Relaxed surfaces of Bi2Sb2S3 (R-3m)

Miller indices refer to the conventional cell with roughly a = 4.1 Å, c = 47.2 Å. A slab's termination, or an adsorbate's site, needn't be the most stable one. Unless it was free, the lattice is the bulk crystal's, which may come from another functional.

A (1 0 -1 34) slab (20 Bi, 30 S and 20 Sb atoms), relaxed in r2SCAN+rVV10 with the first 30 atoms held:
70
Lattice="4.1059 0 0 0 42.4353 0 0 0 29.0743" pbc="T T F"
S 0 18.674 11.686
Bi 2.053 17.11 12.642
S 2.053 22.05 12.8
S 2.053 2.037 12.933
S 2.053 12.044 12.866
Sb 0 30.761 12.879
Sb 0 35.762 12.853
Bi 2.053 6.977 13.091
Bi 0 20.487 13.756
S 0 25.427 13.913
S 0 5.414 14.047
S 0 15.42 13.98
Sb 2.053 34.138 13.993
Sb 2.053 39.139 13.967
Bi 0 10.354 14.205
Bi 2.053 23.864 14.87
S 2.053 28.804 15.027
Sb 0 0.08 15.081
S 2.053 18.797 15.094
Sb 0 37.514 15.107
S 2.053 8.79 15.161
Bi 2.053 13.731 15.319
Bi 0 27.241 15.984
S 0 32.181 16.141
Sb 2.053 3.457 16.195
S 0 22.174 16.208
Sb 2.053 40.891 16.221
S 0 12.167 16.275
Bi 0 17.108 16.432
S 2.053 15.544 17.389
S 0 5.363 7.283
Bi 2.053 3.767 8.322
S 2.053 8.659 8.292
Sb 0 22.037 8.689
Bi 0 7.137 9.205
S 0 2.164 9.514
S 0 11.966 9.454
Sb 2.053 20.324 9.462
Sb 2.053 25.597 9.579
Bi 2.053 10.43 10.415
S 2.053 5.253 10.5
S 2.053 15.321 10.563
Sb 0 29.023 10.607
Sb 0 24.012 10.776
Bi 2.053 0.177 11
Bi 0 13.776 11.498
Sb 2.053 32.384 11.715
S 0 8.742 11.805
Sb 2.053 27.42 11.789
Bi 0 3.541 11.886
S 0 41.238 11.876
Sb 0 6.691 17.226
Bi 2.053 30.675 17.181
S 2.053 35.415 17.209
S 2.053 25.496 17.3
Sb 0 1.832 17.359
Bi 2.053 20.45 17.579
Sb 2.053 10.207 17.983
Bi 0 34.037 18.081
Sb 2.053 5.164 18.485
S 0 18.905 18.509
S 0 28.948 18.569
Bi 0 23.793 18.665
Sb 0 8.743 19.218
S 2.053 22.253 19.624
S 2.053 32.053 19.557
Bi 2.053 27.067 19.878
Bi 0 30.442 20.742
S 0 25.546 20.795
S 2.053 28.868 21.796

A (1 0 -1 34) slab (20 Bi, 30 S and 20 Sb atoms), relaxed in r2SCAN+rVV10 with the first 34 atoms held:
70
Lattice="4.1059 0 0 0 42.4353 0 0 0 29.0743" pbc="T T F"
Bi 2.053 5.516 11.528
S 2.053 10.456 11.686
Sb 0 24.167 11.739
S 2.053 0.449 11.752
Bi 2.053 37.818 11.977
Bi 0 8.892 12.642
S 0 13.833 12.8
S 0 3.826 12.866
Sb 2.053 22.543 12.879
Sb 2.053 27.544 12.853
S 0 36.255 12.933
Bi 0 41.195 13.091
Bi 2.053 12.269 13.756
S 2.053 17.21 13.913
S 2.053 7.203 13.98
Sb 0 25.92 13.993
Sb 0 30.921 13.967
S 2.053 39.631 14.047
Bi 2.053 2.136 14.205
Bi 0 15.646 14.87
S 0 20.587 15.027
S 0 10.58 15.094
Sb 2.053 29.297 15.107
Sb 2.053 34.298 15.081
S 0 0.573 15.161
Bi 0 5.513 15.319
Bi 2.053 19.023 15.984
S 2.053 23.963 16.141
S 2.053 13.957 16.208
Sb 0 32.674 16.221
Sb 0 37.675 16.195
S 2.053 3.95 16.275
Bi 2.053 8.89 16.432
S 0 7.327 17.389
S 2.053 39.542 7.284
Sb 0 10.437 7.566
S 0 0.459 8.263
Sb 2.053 8.723 8.341
Bi 0 37.975 8.379
Sb 2.053 14.008 8.459
Bi 2.053 41.359 9.17
S 2.053 3.729 9.457
Sb 0 17.428 9.456
Sb 0 12.417 9.65
S 2.053 36.399 9.552
Bi 0 2.189 10.401
S 0 39.508 10.537
S 0 7.083 10.574
Sb 2.053 20.835 10.584
Sb 2.053 15.838 10.663
Bi 0 34.418 10.985
Sb 0 19.195 11.711
S 2.053 33.057 11.89
Bi 0 22.456 17.178
S 0 27.2 17.218
S 0 17.271 17.297
Sb 2.053 36.07 17.361
Sb 2.053 41.396 17.423
Bi 0 12.234 17.58
Bi 2.053 25.818 18.084
Sb 0 39.699 18.235
S 2.053 10.687 18.507
S 2.053 20.733 18.568
Bi 2.053 15.569 18.66
S 0 14.031 19.624
S 0 23.837 19.557
Bi 0 18.845 19.877
Bi 2.053 22.223 20.737
S 2.053 17.327 20.792
S 0 20.649 21.791

A (1 0 -1 31) slab (18 Bi, 27 S and 18 Sb atoms), relaxed in r2SCAN+rVV10 with the first 27 atoms held:
63
Lattice="4.1059 0 0 -2.053 39.0743 0 0 0 28.5396" pbc="T T F"
Bi 0 14.052 11.77
S 0 18.985 12.069
Sb 2.053 27.69 12.397
Sb 2.053 32.69 12.513
S 2.053 2.32 12.842
Bi 2.053 17.395 12.98
Bi 2.053 7.254 13.14
S 2.053 12.324 13.06
S 2.053 22.329 13.279
Sb 0 31.034 13.607
Sb 0 36.033 13.723
S 0 5.664 14.051
Bi 0 20.739 14.19
Bi 0 10.597 14.35
S 0 15.668 14.27
S 0 25.673 14.488
Sb 2.053 34.377 14.817
Sb 0 0.303 14.933
S 2.053 9.007 15.261
Bi 2.053 24.083 15.4
S 2.053 19.012 15.48
Bi 2.053 13.941 15.559
S 2.053 29.017 15.698
Sb 0 37.721 16.026
Sb 2.053 3.647 16.143
S 0 12.351 16.471
Bi 0 17.285 16.769
S 0 5.782 7.285
Sb 2.053 19.089 7.963
Bi 2.053 4.182 8.301
S 2.053 9.082 8.371
Sb 0 17.352 8.689
Sb 0 22.621 8.952
Bi 0 7.539 9.243
S 0 2.538 9.433
S 0 12.342 9.645
Sb 2.053 21.003 10.106
Sb 2.053 26.016 10.078
S 2.053 5.618 10.514
Bi 2.053 10.776 10.556
Bi 2.053 0.515 10.857
S 2.053 15.646 10.865
Sb 0 24.38 11.213
Sb 0 29.346 11.279
S 2.053 38.205 11.717
Bi 0 3.861 11.849
S 0 9.027 11.862
S 0 22.31 16.665
Bi 0 27.481 16.692
S 0 32.219 16.859
Sb 0 2.008 17.263
Sb 0 7.316 17.466
S 2.053 15.701 17.656
Bi 2.053 30.815 17.691
Bi 2.053 20.571 17.988
S 2.053 25.718 18.034
Sb 2.053 5.602 18.245
S 0 19.006 18.891
S 0 28.794 19.107
Bi 0 23.805 19.287
S 2.053 22.258 20.164
Bi 2.053 27.152 20.247
S 0 25.549 21.257
